Relaxed structures from a DFT study of the aqueous equilibrium [Zn(H2O)6]²⁺ + SO3²⁻ ⇌ [Zn(SO3)(H2O)5] + H2O; ligand, in any protonation state: sulfite

They can include metastable forms and fragments. Learned potentials proposed many of the starting structures.

A dissolved species (10 H, 8 O, 1 S and 1 Zn atoms, singlet), relaxed in B3LYP-D4 in a continuum of water:
20
pbc="F F F"
Zn 0.238 0.201 0.042
O -1.001 0.18 -1.581
S -2.458 -0.397 -1.561
O -3.165 0.388 -0.442
O -2.297 -1.833 -1.033
O 1.916 -0.397 -1.199
O 1.599 0.198 1.713
O -1.31 0.969 1.299
O 0.906 2.237 -0.274
O -0.253 -1.82 0.59
H 2.512 -1.04 -0.782
H -1.416 0.464 2.12
H 1.358 2.355 -1.126
H 0.419 -2.456 0.298
H 2.374 0.769 1.589
H -1.055 -1.966 -0.008
H 1.627 -0.816 -2.026
H 0.173 2.873 -0.286
H 1.957 -0.678 1.93
H -2.126 0.769 0.737

A dissolved species (8 H, 7 O, 1 S and 1 Zn atoms, singlet), relaxed in B3LYP-D4 in a continuum of water:
17
pbc="F F F"
Zn 0 -0.021 -0.173
O 2.043 -0.181 0.465
S 2.225 -1.623 -0.107
O 1.017 -1.632 -1.103
O 1.823 -2.565 1.024
O -0.509 1.617 1.072
O 0.366 1.352 -1.802
O -1.936 -0.254 -0.976
O -0.607 -1.424 1.409
H -1.033 2.315 0.644
H 0.262 2.071 1.449
H 1.087 1.043 -2.375
H 0.639 2.236 -1.506
H -2.285 0.525 -1.439
H -2.613 -0.496 -0.323
H -0.706 -0.996 2.274
H 0.227 -1.966 1.467

A dissolved species (6 H, 6 O, 1 S and 1 Zn atoms, singlet), relaxed in B3LYP-D4 in a continuum of water:
14
pbc="F F F"
Zn -0.004 0.283 -0.19
O -2.114 0.439 -0.102
S -2.324 -0.963 -0.767
O -0.935 -1.059 -1.493
O -2.253 -1.965 0.376
O 0.018 -0.958 1.496
O 1.888 0.116 -1.008
O 0.413 2.207 0.391
H -0.785 -1.512 1.287
H 2.046 -0.725 -1.47
H -0.366 2.773 0.527
H 2.636 0.227 -0.397
H 1.009 2.708 -0.191
H 0.771 -1.57 1.541

A dissolved species (10 H, 8 O, 1 S and 1 Zn atoms, singlet), relaxed in B3LYP-D4 in a continuum of water:
20
pbc="F F F"
Zn -0.163 -0.233 -0.064
O 0.863 1.05 -1.277
S 1.636 2.311 -0.758
O 2.594 1.761 0.312
O 0.577 3.124 0.006
O -1.186 -1.7 1.14
O 1.407 -0.293 1.397
O -1.071 1.374 1.029
O -1.901 -0.311 -1.36
O 0.612 -1.939 -1.159
H -1.101 -1.526 2.092
H -2.142 -1.737 0.974
H 1.979 0.474 1.068
H 1.956 -1.089 1.32
H -1.984 1.546 0.752
H -0.523 2.155 0.695
H -1.967 0.481 -1.919
H -1.87 -1.055 -1.983
H 1.407 -1.711 -1.669
H 0.876 -2.683 -0.594

A dissolved species with 12 outer waters (34 H, 20 O, 1 S and 1 Zn atoms, singlet), relaxed in B3LYP-D4 in a continuum of water:
56
pbc="F F F"
Zn 0.291 -0.865 -0.042
O 1.361 0.501 -1.251
S 1.691 1.979 -0.896
O 2.384 1.915 0.465
O 0.288 2.591 -0.618
O -0.726 -2.294 1.134
O 1.707 -0.496 1.523
O -0.928 0.705 0.817
O -1.135 -1.048 -1.664
O 1.47 -2.498 -0.83
H -0.694 -2.071 2.103
H -1.672 -2.331 0.877
H 2.107 0.364 1.239
H 2.423 -1.172 1.496
H -1.887 0.681 0.57
H -0.565 1.525 0.383
H -1.381 -0.129 -1.942
H -0.783 -1.496 -2.473
H 1.912 -2.188 -1.653
H 0.88 -3.243 -1.119
O -0.193 -4.358 -1.908
H -0.271 -3.772 -2.694
H -1.065 -4.325 -1.484
O -1.77 1.559 -2.15
H -1.819 1.928 -3.044
H -1.015 2.018 -1.702
O -0.448 -1.645 3.747
H -0.438 -0.652 3.764
H -1.175 -1.903 4.332
O 0.1 5.192 0.043
H 0.163 4.238 -0.231
H -0.741 5.507 -0.32
O 1.618 2.73 3.015
H 1.838 2.483 2.088
H 1.168 3.604 2.944
O -3.175 -2.056 -0.207
H -3.726 -2.763 -0.575
H -2.521 -1.821 -0.91
O -0.051 -2.339 -3.808
H 0.845 -1.926 -3.763
H -0.385 -2.183 -4.704
O -3.523 0.743 -0.061
H -3.155 1.043 -0.916
H -3.628 -0.227 -0.155
O -0.549 1.071 3.513
H -0.783 0.961 2.562
H 0.269 1.624 3.463
O 2.294 -1.158 -3.095
H 2.061 -0.379 -2.522
H 3.177 -0.995 -3.457
O 0.291 5.166 2.764
H 0.158 5.209 1.782
H -0.601 5.076 3.133
O 3.328 -2.704 1.194
H 2.753 -2.801 0.4
H 4.223 -2.573 0.845

A dissolved species with 12 outer waters (32 H, 19 O, 1 S and 1 Zn atoms, singlet), relaxed in B3LYP-D4 in a continuum of water:
53
pbc="F F F"
Zn -0.197 -0.266 0.405
O 1.953 -0.694 0.877
S 1.974 -2.107 0.262
O 0.695 -1.995 -0.644
O 1.57 -3.044 1.408
O -0.004 1.342 1.763
O 0.217 0.957 -1.289
O -2.222 -0.066 0.066
O -0.823 -1.717 1.904
H -0.571 2.113 1.481
H 0.923 1.668 1.693
H 0.83 0.5 -1.914
H 0.629 1.826 -1.031
H -2.538 0.706 -0.46
H -2.677 -0.886 -0.267
H -0.751 -1.274 2.783
H -0.086 -2.368 1.897
O -3.339 -2.392 -0.679
H -3.782 -2.391 -1.541
H -2.572 -3.019 -0.781
O -0.148 -0.235 4.136
H 0.694 -0.747 4.127
H -0.034 0.461 3.457
O 1.073 4.178 -3.235
H 1.728 3.843 -3.866
H 0.29 3.593 -3.347
O -1.298 3.459 0.736
H -0.489 3.606 0.2
H -1.956 3.1 0.099
O -1.155 -3.965 -0.963
H -0.922 -4.553 -0.21
H -0.46 -3.265 -0.907
O 2.686 1.888 1.185
H 2.675 0.919 1.004
H 3.354 2.021 1.874
O -0.047 -5.27 1.26
H 0.6 -4.526 1.301
H 0.481 -6.051 1.04
O -2.992 2.265 -1.149
H -2.518 2.413 -2.001
H -3.919 2.498 -1.305
O 1.146 3.373 -0.608
H 1.947 3.109 -0.114
H 1.394 3.738 -1.487
O 1.43 -0.777 -2.987
H 2.392 -0.841 -3.095
H 1.213 -1.382 -2.236
O -1.159 2.44 -3.199
H -0.708 1.781 -2.621
H -1.362 1.969 -4.021
O 2.017 -1.985 3.966
H 2.904 -1.596 3.975
H 1.913 -2.354 3.058
